Relaxed point defects in K2SiTe5 (I4/mcm)

Each is one defect in a periodic cell, named by the atoms that it adds and removes. Nearby atoms may have rearranged, and its site needn't be the most stable one. Unless it was free, the lattice is the bulk crystal's, which may come from another functional.

One interstitial Si atom (K12Si7Te30, charge -3, atomic moments summing to 0.6 μB), relaxed in r2SCAN:
49
Lattice="4.2576 4.2576 7.6871 -8.5151 8.5151 0 -12.7727 -4.2576 7.6871" pbc="T T T"
K -4.297 4.325 0.141
Te -11.268 7.163 2.231
Te -6.736 6.123 2.287
Te -5.626 1.543 2.428
Te -1.485 2.883 2.404
Si -8.643 4.512 3.132
Si -4.147 0.069 3.877
K -8.33 8.7 3.871
Si -0.103 4.361 3.989
K -4.415 4.324 4.108
Te -10.162 5.904 4.746
Te -7.566 3.041 5.023
Te -1.603 5.886 5.311
Te -14.146 7.067 5.315
Te -11.37 1.407 5.363
Te -2.667 1.479 5.356
Te -5.529 7.344 5.518
Te 1.333 2.961 5.594
Te -9.074 3.959 7.366
K -9.002 7.754 7.507
K -8.16 0.153 7.712
K -3.373 4.076 7.746
K -12.896 4.422 7.674
Te -12.834 0.028 7.843
K -21.124 4.338 7.805
Te -16.781 4.336 7.805
Te 0.13 4.535 7.81
Te -12.744 8.377 7.786
Te -4.144 8.775 7.924
Si -6.637 4.012 8.153
Te -6.139 6.302 9.144
Te -15.464 2.867 10.043
Te -10.061 5.403 10.009
Te -18.277 5.847 9.964
Te -11.357 1.445 10.134
Te -11.334 9.859 10.097
Te -7.089 2.607 10.269
Te -14.257 7.063 10.262
K -8.44 8.268 11.236
K -4.337 4.288 11.442
Si -16.892 4.391 11.555
Si -8.575 4.168 11.659
K -12.741 4.286 11.67
Si -12.8 8.523 11.739
K -8.592 -0.008 11.75
Te -15.478 5.818 13.143
Te -11.253 7.108 13.21
Te -5.632 1.515 13.278
Te -10.037 2.775 13.252

One interstitial Te atom (K12Si6Te31, charge +2), relaxed in r2SCAN:
49
Lattice="4.2576 4.2576 7.6871 -8.5151 8.5151 0 -12.7727 -4.2576 7.6871" pbc="T T T"
Te -5.665 1.466 2.317
Te -11.269 7.138 2.266
Te -7.054 5.768 2.354
Te -1.446 2.947 2.567
Si -4.171 0.046 3.823
Si -8.48 4.246 3.808
Si -4.306 8.495 3.786
K -4.272 4.342 3.884
K -8.487 8.533 3.858
Si -0.048 4.356 4.236
Te -11.373 1.16 5.166
Te -2.733 1.514 5.317
Te -7.045 2.795 5.334
Te -14.096 7.037 5.315
Te -5.746 7.073 5.34
Te -9.896 5.636 5.407
Te 1.458 2.821 5.527
Te -1.537 5.772 5.687
Te -11.173 -0.783 7.114
K -7.806 0.109 7.615
Te -16.959 4.182 7.633
Te -8.466 4.22 7.577
Te -4.288 8.573 7.642
K -4.32 12.583 7.633
K -4.286 4.259 7.689
K -12.705 4.429 7.688
Te -12.596 8.485 7.685
K -8.454 8.537 7.659
K -0.334 8.661 7.712
Te 0.016 4.308 7.828
Te -13.463 0.435 8.198
Te -7.035 2.727 9.818
Te -9.934 5.685 9.844
Te -15.557 2.886 9.949
Te -18.491 5.608 9.857
Te -13.982 7.111 9.867
Te -5.622 7.088 9.912
Te -2.621 1.472 10.009
Te -11.435 1.605 10.361
Si -8.608 4.075 11.246
K -8.514 -0.116 11.317
K -4.218 4.169 11.48
Si -12.519 8.458 11.488
K -8.384 8.489 11.469
K -12.878 4.393 11.621
Te -10.105 2.659 12.757
Te -5.644 1.164 12.996
Te -15.706 5.72 13.014
Te -11.152 7.034 13.082

One interstitial Te atom (K12Si6Te31, charge -2), loosely relaxed in r2SCAN:
49
Lattice="4.2576 4.2576 7.6871 -8.5151 8.5151 0 -12.7727 -4.2576 7.6871" pbc="T T T"
K -8.418 8.402 0.013
Te -6.917 5.644 2.003
Te -5.726 1.414 2.177
Te -11.369 7.091 2.252
Te -1.381 2.8 2.359
Si -8.317 4.108 3.552
K -4.198 4.226 3.748
Si -4.315 0.012 3.787
K -8.579 0.089 3.837
K -8.492 8.5 3.789
K -12.697 4.206 3.881
Si 0.011 4.197 4.011
Te -9.777 5.572 4.935
Te -6.949 2.779 5.182
Te -5.685 7.009 5.154
Te -5.842 -1.423 5.254
Te -2.942 1.405 5.401
Te 1.459 2.703 5.457
Te -1.484 5.648 5.462
Te -11.197 1.372 5.656
Te -4.186 8.417 7.485
K -4.639 4.189 7.622
Te -17.054 4.277 7.633
K -8.218 8.438 7.609
K 0.03 8.351 7.632
Te -4.661 0.343 7.696
K -12.985 3.713 7.694
Te -9.009 4.645 7.733
Te -11.079 6.559 7.706
K -8.44 0.493 7.759
Te -0.047 4.217 7.759
Te -12.673 -0.077 7.888
Te -5.624 6.989 9.727
Te -15.537 2.751 9.913
Te -18.438 5.729 9.899
Te -14.291 7.234 9.988
Te -2.875 1.541 10.088
Te -11.275 1.41 10.223
Te -7.002 2.71 10.209
Te -9.787 5.528 10.448
Si -16.984 4.228 11.367
K -12.773 4.24 11.489
K -8.521 -0.06 11.642
Si -12.848 8.577 11.583
Si -8.314 4.072 11.84
Te -15.559 5.616 12.988
Te -11.412 7.085 13.075
Te -5.696 1.468 13.223
Te -9.897 2.673 13.351

One interstitial Te atom (K12Si6Te31, charge -4), relaxed in r2SCAN:
49
Lattice="4.2576 4.2576 7.6871 -8.5151 8.5151 0 -12.7727 -4.2576 7.6871" pbc="T T T"
Te -6.996 5.571 1.948
Te -5.692 1.418 2.156
Te -11.336 7.078 2.21
Te -1.408 2.729 2.337
Si -8.429 4.069 3.538
K -4.23 4.24 3.691
K -8.423 8.459 3.719
K -8.522 0.027 3.838
Si -4.198 0.091 3.783
K -12.802 4.293 3.875
Si -0.021 4.148 3.993
Te -9.824 5.619 4.928
Te -2.675 1.543 5.145
Te -5.658 7.002 5.116
Te -6.985 2.826 5.178
Te -5.726 -1.253 5.319
Te -1.516 5.61 5.442
Te -11.118 1.475 5.531
Te 1.455 2.678 5.461
Te -4.21 8.342 7.451
K -4.656 4.187 7.613
Te -17.065 4.265 7.644
K -8.125 8.338 7.592
K 0.035 8.321 7.635
Te -4.712 0.465 7.709
K -12.808 3.721 7.726
K -21.165 4.186 7.706
Te 0 4.231 7.746
Te -9.099 4.709 7.748
Te -11.157 6.737 7.716
K -8.401 0.482 7.752
Te -12.658 -0.06 7.911
Te -15.499 2.77 9.887
Te -18.419 5.761 9.914
Te -5.755 6.877 9.872
Te -3.041 1.44 10.036
Te -11.291 1.37 10.235
Te -7.044 2.725 10.215
Te -14.396 6.952 10.229
Te -9.863 5.569 10.464
Si -16.948 4.245 11.368
K -12.745 4.163 11.584
Si -12.925 8.453 11.596
K -8.537 -0.037 11.674
Si -8.3 4.158 11.844
Te -15.526 5.625 13.025
Te -11.396 7.061 13.144
Te -5.717 1.443 13.23
Te -9.856 2.733 13.393

One interstitial Te atom (K12Si6Te31, charge +1, atomic moments summing to 0.6 μB), relaxed in r2SCAN:
49
Lattice="4.2576 4.2576 7.6871 -8.5151 8.5151 0 -12.7727 -4.2576 7.6871" pbc="T T T"
Te -11.284 7.145 2.227
Te -5.701 1.457 2.319
Te -1.37 3.006 2.414
Te -7.035 5.762 2.394
Si -4.2 0.032 3.801
Si -4.257 8.444 3.843
K -8.583 -0.051 3.942
Si -8.493 4.27 3.853
K -4.226 4.297 3.868
K -8.495 8.556 3.853
Si -0.033 4.373 4.117
Te -11.516 1.371 5.318
Te -2.772 1.467 5.337
Te -14.132 7.03 5.292
Te -7.032 2.851 5.382
Te -9.939 5.676 5.402
Te -5.712 7.028 5.401
Te 1.441 2.856 5.504
Te -1.516 5.767 5.611
Te -10.953 -1.209 7.337
Te -16.992 4.168 7.622
Te -8.495 4.286 7.632
K -12.711 4.356 7.637
Te -12.617 8.485 7.62
K -4.234 12.562 7.631
K -7.787 0.259 7.656
K -4.218 4.232 7.717
K -8.484 8.488 7.653
Te -4.235 8.534 7.684
K -0.32 8.638 7.706
Te -0.005 4.301 7.788
Te -13.195 0.37 7.927
Te -14.041 7.068 9.823
Te -15.584 2.842 9.899
Te -7.095 2.881 9.922
Te -18.47 5.582 9.918
Te -10.017 5.707 9.854
Te -5.597 7.104 9.933
Te -2.678 1.475 9.96
Te -11.373 1.634 10.31
K -8.536 -0.113 11.345
Si -8.631 4.255 11.398
Si -12.551 8.393 11.411
K -8.42 8.503 11.428
K -12.906 4.38 11.568
Te -10.141 2.748 12.823
Te -5.675 1.118 12.884
Te -15.666 5.699 13.04
Te -11.182 7.025 13.058

One interstitial Te atom (K12Si6Te31, charge -1, atomic moments summing to 0.6 μB), loosely relaxed in r2SCAN:
49
Lattice="4.2576 4.2576 7.6871 -8.5151 8.5151 0 -12.7727 -4.2576 7.6871" pbc="T T T"
Te -6.937 5.642 2.072
Te -5.738 1.396 2.188
Te -11.36 7.107 2.226
Te -1.392 2.808 2.336
Si -8.334 4.099 3.605
Si -4.315 0 3.775
K -4.225 4.202 3.772
K -8.485 8.529 3.787
K -12.685 4.198 3.87
Si -0.006 4.216 3.97
Te -9.8 5.622 4.944
Te -5.838 -1.46 5.224
Te -5.7 7.009 5.195
Te -7.006 2.753 5.254
Te -2.95 1.395 5.39
Te 1.477 2.752 5.423
Te -1.5 5.646 5.442
Te -11.248 1.366 5.592
Te -4.203 8.427 7.54
K -4.614 4.267 7.612
Te -11.042 6.629 7.582
K -8.149 8.548 7.627
K -8.541 0.322 7.734
Te -4.575 0.275 7.723
K -12.927 3.74 7.743
Te -17.005 4.226 7.69
Te -0.021 4.244 7.724
K 0.028 8.381 7.66
K -4.194 12.68 7.687
Te -12.694 -0.075 7.845
Te -8.848 4.529 7.76
Te -5.633 6.992 9.776
Te -15.562 2.762 9.926
Te -18.413 5.711 9.921
Te -14.219 7.2 10.017
Te -7.118 2.796 10.066
Te -11.281 1.416 10.186
Te -2.836 1.526 10.151
Te -9.882 5.592 10.353
Si -16.989 4.229 11.428
K -12.792 4.209 11.545
K -4.366 4.3 11.518
K -8.474 -0.024 11.608
Si -12.803 8.543 11.639
Si -8.399 4.112 11.778
Te -15.571 5.627 13.032
Te -11.331 7.034 13.092
Te -5.67 1.44 13.236
Te -9.928 2.685 13.288

One interstitial Te atom (K12Si6Te31, charge -3, atomic moments summing to 0.6 μB), relaxed in r2SCAN:
49
Lattice="4.2576 4.2576 7.6871 -8.5151 8.5151 0 -12.7727 -4.2576 7.6871" pbc="T T T"
Te -6.97 5.604 1.98
Te -5.71 1.406 2.166
Te -11.359 7.091 2.238
Te -1.405 2.758 2.358
Si -8.385 4.077 3.547
K -4.225 4.237 3.715
Si -4.262 0.058 3.801
K -8.468 8.479 3.765
K -12.773 4.247 3.858
Si -0.016 4.172 4.005
Te -9.819 5.591 4.925
Te -5.673 7.006 5.128
Te -6.979 2.797 5.185
Te -5.772 -1.339 5.317
Te -2.809 1.503 5.269
Te 1.461 2.701 5.46
Te -1.509 5.626 5.457
Te -11.169 1.415 5.56
Te -4.207 8.379 7.475
K -4.688 4.195 7.622
Te -17.048 4.272 7.637
K -8.112 8.423 7.593
Te -4.679 0.411 7.697
K -8.451 0.488 7.738
K -12.809 3.722 7.735
K -21.171 4.18 7.707
Te -9.036 4.689 7.732
Te -11.074 6.682 7.71
K 0.041 8.34 7.653
Te -0.013 4.226 7.753
Te -12.665 -0.079 7.892
Te -5.699 6.915 9.807
Te -15.515 2.765 9.891
Te -18.433 5.741 9.909
Te -2.956 1.492 10.054
Te -14.334 7.077 10.102
Te -11.287 1.385 10.237
Te -7.034 2.706 10.189
Te -9.852 5.537 10.459
Si -16.964 4.24 11.365
K -4.288 4.295 11.523
K -12.774 4.191 11.57
Si -12.878 8.51 11.58
K -8.522 -0.05 11.652
Si -8.319 4.097 11.824
Te -15.548 5.631 13.004
Te -11.395 7.077 13.118
Te -5.696 1.449 13.219
Te -9.877 2.693 13.372

K in place of one Si atom (K13Si5Te30, charge +1), relaxed in r2SCAN:
48
Lattice="4.2576 4.2576 7.6871 -8.5151 8.5151 0 -12.7727 -4.2576 7.6871" pbc="T T T"
Te -1.961 2.553 1.478
Te -7.014 5.831 2.359
Te -11.513 7.164 2.517
Te -5.719 1.537 2.713
Si -8.479 4.289 3.785
K -8.609 8.689 3.772
K -3.934 4.308 3.876
Si -4.245 0.043 4.222
K -0.033 3.936 4.63
Te -5.77 6.983 4.966
Te -11.382 1.306 5.247
Te -7.014 2.814 5.271
Te -9.925 5.645 5.39
Te -14.252 7.048 5.621
Te -2.755 1.543 5.656
Te -1.816 6.21 6.548
Te -6.458 10.595 6.796
Te -4.438 8.703 7.339
Te -12.762 0.014 7.5
Te -17.019 4.24 7.503
K -12.514 -4.02 7.551
K -17.116 0.513 7.583
Te -8.531 4.222 7.643
K -8.686 0.201 7.653
K -12.61 4.002 7.678
K -4.545 4.178 7.723
K -8.885 8.216 7.763
Te -12.778 8.506 7.854
Te 0.282 4.995 8.237
Te -11.384 1.324 9.727
Te -18.485 5.69 9.746
Te -15.509 2.778 9.767
Te -9.959 5.553 9.848
Te -5.614 7.204 9.847
Te -7.05 2.708 9.862
Te -14.187 7.023 9.925
Te -2.784 1.445 10.097
Si -17.02 4.198 11.191
K -8.644 -0.122 11.438
Si -8.525 4.082 11.388
K -12.818 4 11.52
K -4.312 4.188 11.534
Si -12.781 8.448 11.501
K -8.508 8.462 11.546
Te -10.002 2.676 12.847
Te -15.631 5.598 12.795
Te -5.721 1.352 13.032
Te -11.334 6.994 12.987

K in place of one Si atom (K13Si5Te30, charge -1), relaxed in r2SCAN:
48
Lattice="4.2576 4.2576 7.6871 -8.5151 8.5151 0 -12.7727 -4.2576 7.6871" pbc="T T T"
Te -1.62 2.664 1.867
Te -7.003 5.755 2.235
Te -5.645 1.363 2.442
Te -11.379 7.142 2.472
Si -8.465 4.278 3.729
K -4.01 4.269 3.834
K -8.478 8.811 3.839
K -8.534 0.006 3.874
Si -4.244 0.032 4.106
K -0.17 4.203 4.615
Te -5.796 6.976 4.888
Te -11.32 1.442 5.245
Te -7.03 2.867 5.305
Te -9.889 5.723 5.269
Te -2.75 1.491 5.551
Te -14.217 7.037 5.58
Te -6.56 10.664 6.508
Te -2.174 6.296 6.662
Te -4.281 8.403 7.313
Te -17.052 4.236 7.518
K -12.746 -3.979 7.648
K -16.729 0.091 7.635
Te -8.437 4.308 7.629
K -8.838 0.27 7.68
K -12.469 3.974 7.664
K -8.832 8.312 7.73
K -4.429 3.878 7.778
Te -12.75 8.502 7.809
Te -12.791 -0.007 7.861
Te -0.197 3.958 8.051
Te -15.536 2.818 9.724
Te -18.497 5.747 9.726
Te -5.587 7.15 9.78
Te -11.292 1.505 9.867
Te -7.117 2.826 9.883
Te -9.959 5.673 9.897
Te -14.214 7.092 9.914
Te -2.793 1.458 10.124
Si -17.046 4.251 11.178
K -8.72 -0.088 11.54
K -12.833 4.128 11.509
Si -8.526 4.262 11.483
Si -12.812 8.482 11.529
K -8.478 8.483 11.517
Te -15.662 5.63 12.777
Te -9.973 2.806 12.937
Te -5.769 1.392 13.037
Te -11.36 7.028 13.028

K in place of one Si atom (K13Si5Te30, charge -3), relaxed in r2SCAN:
48
Lattice="4.2576 4.2576 7.6871 -8.5151 8.5151 0 -12.7727 -4.2576 7.6871" pbc="T T T"
Te -1.825 2.447 1.252
Te -5.75 1.357 2.437
Te -7.032 5.754 2.463
Te -11.377 7.01 2.459
K -0.444 4.004 3.714
K -4.134 4.187 3.828
Si -4.263 8.497 3.83
K -8.598 8.666 3.814
K -8.492 -0.054 3.948
Si -4.259 -0.023 3.937
Si -8.484 4.282 3.932
K -12.784 4.267 3.951
Te -11.211 1.53 5.197
Te -2.813 1.443 5.44
Te -7.009 2.853 5.439
Te -5.708 7.085 5.412
Te -9.877 5.737 5.495
Te -14.228 7.036 5.54
Te 1.56 2.59 5.852
Te -1.759 5.874 6.019
Te -0.24 4.041 7.558
Te -8.338 4.398 7.629
Te -12.779 0.016 7.659
K -8.666 0.379 7.697
K -12.411 4.104 7.701
Te -17.111 4.166 7.718
K -0.33 8.557 7.718
K -4.341 12.385 7.725
K -4.196 4.168 7.787
Te -12.788 8.474 7.831
Te -4.29 8.544 7.796
K -8.477 8.632 7.77
Te -11.157 1.616 9.722
Te -6.919 2.859 9.889
Te -9.878 5.84 9.87
Te -15.618 2.776 9.973
Te -18.506 5.654 9.984
Te -14.211 7.076 9.999
Te -5.636 7.146 10.007
Te -11.333 9.924 10.188
Si -8.397 4.353 11.345
K -8.684 -0.008 11.547
K -12.779 4.091 11.552
Si -12.813 8.457 11.656
Te -9.829 2.938 12.821
Te -15.581 5.696 12.963
Te -5.771 1.346 13.19
Te -11.38 6.988 13.159

K in place of one Si atom (K13Si5Te30, charge +2, atomic moments summing to 0.6 μB), loosely relaxed in r2SCAN:
48
Lattice="4.2576 4.2576 7.6871 -8.5151 8.5151 0 -12.7727 -4.2576 7.6871" pbc="T T T"
Te -2.009 2.519 1.448
Te -7.011 5.847 2.371
Te -11.44 7.147 2.574
Te -5.729 1.534 2.722
Si -8.485 4.283 3.761
K -8.58 8.728 3.805
K -3.906 4.299 3.88
Si -4.227 0.049 4.212
K 0.021 3.916 4.626
Te -5.776 6.953 4.981
Te -7.033 2.802 5.247
Te -11.435 1.3 5.254
Te -9.93 5.657 5.36
Te -14.237 7.062 5.611
Te -2.744 1.541 5.652
Te -1.735 6.195 6.513
Te -6.479 10.588 6.793
Te -4.475 8.735 7.355
Te -12.753 -0.031 7.494
Te -16.99 4.28 7.512
K -12.485 -4.099 7.57
K -8.588 0.168 7.635
K -17.162 0.554 7.615
K -12.655 4.117 7.642
Te -8.577 4.229 7.637
K -4.546 4.165 7.72
K -8.861 8.194 7.754
Te -12.766 8.501 7.865
Te 0.257 4.974 8.205
Te -11.433 1.304 9.662
Te -15.492 2.795 9.794
Te -9.976 5.552 9.836
Te -18.463 5.697 9.775
Te -5.64 7.202 9.842
Te -7.071 2.702 9.887
Te -14.186 7.042 9.93
Te -2.782 1.463 10.084
Si -17.025 4.19 11.228
K -8.633 -0.118 11.445
Si -8.565 4.066 11.389
K -12.811 4.032 11.527
K -4.327 4.189 11.532
Si -12.772 8.468 11.494
K -8.528 8.459 11.511
Te -10.022 2.65 12.85
Te -15.63 5.595 12.823
Te -5.721 1.347 13.04
Te -11.337 7.023 13.006

K in place of one Si atom (K13Si5Te30, charge -2, atomic moments summing to 0.6 μB), relaxed in r2SCAN:
48
Lattice="4.2576 4.2576 7.6871 -8.5151 8.5151 0 -12.7727 -4.2576 7.6871" pbc="T T T"
Te -1.824 2.24 1.161
Te -11.413 7.052 2.449
Te -5.796 1.394 2.483
Te -7.016 5.739 2.47
K -0.477 3.945 3.65
Si -4.265 8.467 3.807
K -8.597 8.649 3.83
K -4.151 4.17 3.855
K -8.534 -0.053 3.971
Si -4.29 -0.007 3.955
K -12.765 4.278 3.959
Si -8.48 4.288 3.955
Te -11.288 1.478 5.285
Te -5.71 7.057 5.386
Te -2.821 1.435 5.462
Te -7.026 2.859 5.485
Te -9.872 5.746 5.506
Te -14.247 7.04 5.537
Te 1.549 2.666 5.927
Te -1.692 5.903 6.004
Te -12.881 0.04 7.591
Te -0.016 4.329 7.613
K -8.631 0.322 7.708
Te -17.094 4.145 7.689
K -12.462 4.202 7.708
Te -8.354 4.404 7.66
K -0.213 8.607 7.685
K -4.135 12.32 7.69
K -4.291 4.317 7.804
Te -12.79 8.487 7.819
K -8.352 8.505 7.791
Te -4.268 8.527 7.786
Te -11.217 1.594 9.634
Te -6.963 2.863 9.903
Te -9.897 5.85 9.908
Te -15.609 2.746 9.96
Te -18.506 5.64 9.988
Te -14.21 7.083 9.987
Te -5.637 7.154 10.044
Te -2.819 1.428 10.174
Si -8.446 4.338 11.371
K -8.705 -0.023 11.516
K -12.782 4.098 11.491
Si -12.807 8.462 11.63
Te -9.895 2.886 12.814
Te -15.595 5.641 12.989
Te -11.371 6.999 13.141
Te -5.767 1.328 13.181

K in place of one Te atom (K13Si6Te29, charge +1), loosely relaxed in r2SCAN:
48
Lattice="4.2576 4.2576 7.6871 -8.5151 8.5151 0 -12.7727 -4.2576 7.6871" pbc="T T T"
Te -5.695 1.407 2.321
Te -1.137 2.906 2.272
Te -11.321 7.082 2.294
Te -7.026 5.735 2.397
Si -8.495 4.231 3.83
K -4.108 4.203 3.776
Si -4.237 -0.015 3.852
K -12.7 4.128 3.886
K -8.524 8.563 3.882
Si 0.023 4.165 4.082
Te -14.25 7.021 5.286
Te -5.702 7.029 5.3
Te -11.416 1.143 5.423
Te -2.837 1.387 5.442
Te -7.06 2.789 5.364
Te -9.908 5.663 5.388
Te -1.445 5.637 5.524
Te 1.509 2.751 5.571
K -8.306 -0.073 7.609
Te -8.507 4.205 7.571
K -12.661 4.822 7.63
Te -4.235 0.029 7.699
K -13.789 0.988 7.68
K -4.265 4.237 7.672
Te -17.064 4.293 7.685
K -0.582 8.377 7.729
K -8.511 8.523 7.716
Te -4.307 8.514 7.672
K -4.192 12.559 7.748
Te 0.04 4.236 7.802
Te -7.034 2.767 9.791
Te -15.611 2.864 9.904
Te -9.921 5.71 9.868
Te -5.651 7.104 9.926
Te -18.487 5.697 9.96
Te -14.164 7.113 9.991
Te -2.77 1.452 10.079
Te -11.213 1.467 10.429
Si -8.427 4.245 11.301
K -8.379 -0.127 11.529
Si -17.039 4.264 11.486
K -12.856 4.323 11.536
K -4.319 4.261 11.497
Si -12.782 8.525 11.572
Te -9.976 2.7 12.643
Te -5.694 1.429 13.13
Te -15.623 5.641 13.069
Te -11.345 7.094 13.12

K in place of one Te atom (K13Si6Te29, charge +3), loosely relaxed in r2SCAN:
48
Lattice="4.2576 4.2576 7.6871 -8.5151 8.5151 0 -12.7727 -4.2576 7.6871" pbc="T T T"
Te -5.805 1.476 2.034
Te -1.769 2.403 2.315
Te -7.088 5.72 2.377
Si -4.434 -0.041 3.516
Si -0.227 3.991 3.515
K -4.395 4.181 3.808
Si -8.516 4.24 3.886
K -8.555 8.389 3.906
Si -4.228 8.562 3.971
Te -1.532 5.612 5.031
Te -14.337 6.936 4.97
Te -2.99 1.227 5.149
Te 1.342 2.866 5.206
Te -7.087 2.804 5.433
Te -5.692 7.071 5.422
Te -9.953 5.6 5.498
Te -11.293 1.499 5.593
Te 0.224 4.6 7.379
K -8.047 -0.27 7.508
K -13.028 4.734 7.495
Te -12.833 8.432 7.645
K -4.361 4.146 7.66
Te -8.387 4.293 7.746
Te -16.933 4.369 7.707
K -8.705 8.293 7.701
K -16.944 0.22 7.795
K -21.056 4.217 7.793
Te -4.251 8.506 7.769
Te -12.794 -0.117 8.481
K -10.58 2.218 9.507
Te -7.313 11.349 9.49
Te -5.675 7.153 9.935
Te -2.786 1.479 10.008
Te -14.124 7.161 10.002
Te -15.508 2.843 10.119
Te -9.921 5.625 10.114
Te -18.411 5.732 10.064
Te -7.141 2.806 10.17
K -4.35 4.384 11.492
K -8.42 8.423 11.481
Si -12.707 8.552 11.563
K -8.444 -0.043 11.704
K -12.75 4.379 11.744
Si -8.468 4.327 11.821
Te -5.624 1.459 13.144
Te -11.271 7.179 13.14
Te -15.558 5.717 13.173
Te -9.885 2.861 13.296

K in place of one Te atom (K13Si6Te29, charge -1), relaxed in r2SCAN:
48
Lattice="4.2576 4.2576 7.6871 -8.5151 8.5151 0 -12.7727 -4.2576 7.6871" pbc="T T T"
Te -5.766 1.446 2.226
Te -1.55 2.803 2.233
Te -11.434 7.06 2.205
Te -7.073 5.737 2.399
Si -4.306 0.012 3.746
K -4.25 4.242 3.811
K -8.62 8.551 3.774
K -8.57 0.069 3.916
K -12.729 4.264 3.87
Si -8.528 4.298 3.939
Te 1.317 2.832 5.286
Te -14.244 7.055 5.286
Te -5.74 7.096 5.342
Te -2.9 1.4 5.365
Te -11.314 1.534 5.445
Te -7.03 2.888 5.44
Te -1.485 5.672 5.381
Te -9.937 5.731 5.496
Te -4.238 0.002 7.637
Te -0.109 4.238 7.573
K -4.571 12.256 7.619
K -11.819 -0.947 7.689
Te -17.01 4.238 7.69
K -12.651 4.24 7.723
K -4.279 4.299 7.692
K 0.019 8.396 7.662
K -8.556 8.519 7.677
Te -4.263 8.501 7.737
K -7.97 0.304 7.751
Te -8.477 4.349 7.799
Te -11.495 1.471 9.869
Te -2.838 1.473 10.039
Te -15.611 2.853 9.963
Te -18.46 5.687 9.963
Te -9.953 5.748 10.02
Te -14.218 7.088 10
Te -5.663 7.16 10.002
Te -7.097 2.958 10.051
Si -12.88 0.027 11.355
K -8.666 0.152 11.519
K -12.747 4.222 11.535
Si -17.016 4.278 11.529
Si -12.784 8.483 11.538
Si -8.541 4.353 11.698
Te -5.677 1.375 13.125
Te -15.611 5.708 13.058
Te -11.318 7.074 13.077
Te -9.97 2.953 13.186

Si in place of one K atom (K11Si7Te30, charge +1), relaxed in r2SCAN:
48
Lattice="4.2576 4.2576 7.6871 -8.5151 8.5151 0 -12.7727 -4.2576 7.6871" pbc="T T T"
K -8.296 8.386 0.095
Te -5.63 1.426 2.195
Te -1.382 2.725 2.285
Te -11.058 7.289 2.398
Te -7.047 5.852 2.492
Si -4.25 0.028 3.808
K -4.209 4.218 3.834
K -12.688 4.276 3.821
Si -9.225 9.085 3.819
Si 0.021 4.194 3.869
Si -8.472 4.334 3.958
Te -5.813 7.034 5.196
Te 1.342 2.573 5.293
Te -14.21 7.047 5.269
Te -11.42 1.34 5.436
Te -2.771 1.383 5.417
Te -7.041 2.836 5.437
Te -1.39 5.54 5.511
Te -9.91 5.744 5.521
K -8.335 8.344 7.527
Te -12.659 -0.137 7.618
Te -17.044 4.266 7.648
K -8.569 -0.052 7.693
Te 0.157 4.197 7.674
Te -8.517 4.296 7.72
K -12.708 4.36 7.677
K -4.511 4.592 7.688
Te -12.682 8.393 7.745
Te -4.273 8.541 7.681
K -0.301 8.719 7.677
Te -15.601 2.792 9.905
Te -7.095 2.804 9.943
Te -18.506 5.667 9.899
Te -14.152 7.148 9.943
Te -2.753 1.457 10.012
Te -9.951 5.685 9.977
Te -5.624 7.215 10.049
Te -11.311 1.405 10.061
Si -17.076 4.201 11.413
K -8.511 -0.079 11.548
K -12.816 4.223 11.538
Si -8.546 4.186 11.489
K -4.267 4.306 11.497
Si -12.71 8.525 11.557
Te -9.978 2.721 13.019
Te -15.686 5.594 13.016
Te -5.656 1.409 13.105
Te -11.297 7.064 13.077

Si in place of one K atom (K11Si7Te30, charge +3), relaxed in r2SCAN:
48
Lattice="4.2576 4.2576 7.6871 -8.5151 8.5151 0 -12.7727 -4.2576 7.6871" pbc="T T T"
Te -5.589 1.445 2.151
Te -11.157 7.003 2.161
Te -1.34 2.577 2.392
Te -7.123 5.823 2.579
Si -4.151 -0.02 3.61
Si -4.396 8.466 3.729
Si -9.031 7.723 3.782
K -8.476 0.071 3.898
Si 0.03 4.13 3.911
K -12.68 4.227 3.921
K -4.225 4.161 3.881
Si -8.44 4.196 4.055
Te -2.409 1.265 4.986
Te -5.836 7.032 5.277
Te -14.084 7.179 5.261
Te 1.487 2.683 5.358
Te -1.412 5.515 5.505
Te -9.874 5.796 5.487
Te -11.514 1.169 5.633
Te -7.004 2.798 5.587
Te -4.186 0.305 7.634
Te -17.118 4.238 7.627
Te 0.212 4.274 7.565
K -8.334 8.535 7.594
K -0.335 8.679 7.628
K -8.528 -0.145 7.679
Te -13.257 0.185 7.731
K -21.207 4.204 7.696
K -13.096 4.323 7.699
Te -4.334 8.507 7.681
K -4.348 4.52 7.775
Te -8.355 4.411 7.86
Te -13.976 7.35 9.74
Te -15.728 2.798 9.884
Te -18.597 5.643 9.906
Te -11.48 1.426 10.027
Te -7.152 2.877 9.982
Te -9.956 5.746 10.024
Te -2.642 1.629 10.074
Te -5.618 7.105 10.161
K -8.53 -0.05 11.457
K -12.93 4.281 11.471
Si -12.629 8.659 11.528
Si -8.677 4.189 11.551
Te -5.679 1.449 13.03
Te -10.171 2.73 12.99
Te -15.767 5.6 13.022
Te -11.355 7.079 13.037

Si in place of one K atom (K11Si7Te30, charge -1), relaxed in r2SCAN:
48
Lattice="4.2576 4.2576 7.6871 -8.5151 8.5151 0 -12.7727 -4.2576 7.6871" pbc="T T T"
Te -11.215 7.096 2.114
Te -5.726 1.456 2.163
Te -1.516 2.837 2.159
Te -7.13 5.901 2.581
Si -4.279 -0.054 3.602
K -4.307 4.124 3.84
Si -0.135 4.265 3.755
K -8.488 0.087 3.853
Si -9.343 7.811 3.883
Si -4.213 8.452 3.873
Si -8.468 4.282 4.033
Te -2.653 1.14 5.175
Te -1.618 5.769 5.196
Te -14.214 7.022 5.169
Te 1.217 2.825 5.324
Te -5.715 7.042 5.408
Te -11.331 1.424 5.476
Te -7.019 2.78 5.496
Te -9.908 5.799 5.529
Te -0.107 4.372 7.482
K -8.271 8.54 7.471
K -16.996 0.069 7.643
Te -12.717 8.483 7.559
K -8.618 -0.072 7.738
Te -12.838 0.009 7.687
K -13.037 4.177 7.696
Te -17.014 4.329 7.702
K -4.392 4.365 7.749
Te -8.358 4.116 7.845
Te -4.22 8.543 7.769
K -12.616 -4.074 7.938
Te -2.768 1.5 9.939
Te -14.2 7.202 9.867
Te -11.362 1.452 9.992
Te -18.43 5.583 10.016
Te -9.809 5.605 9.974
Te -15.527 2.688 10.118
Te -5.607 7.192 10.065
Te -6.98 2.659 10.201
K -12.752 4.363 11.488
K -8.445 8.501 11.476
Si -12.8 8.616 11.472
K -8.606 -0.122 11.628
Si -8.46 4.209 11.604
Te -5.786 1.554 12.932
Te -11.393 7.198 13.031
Te -10.008 2.781 13.072
Te -15.593 5.638 13.121
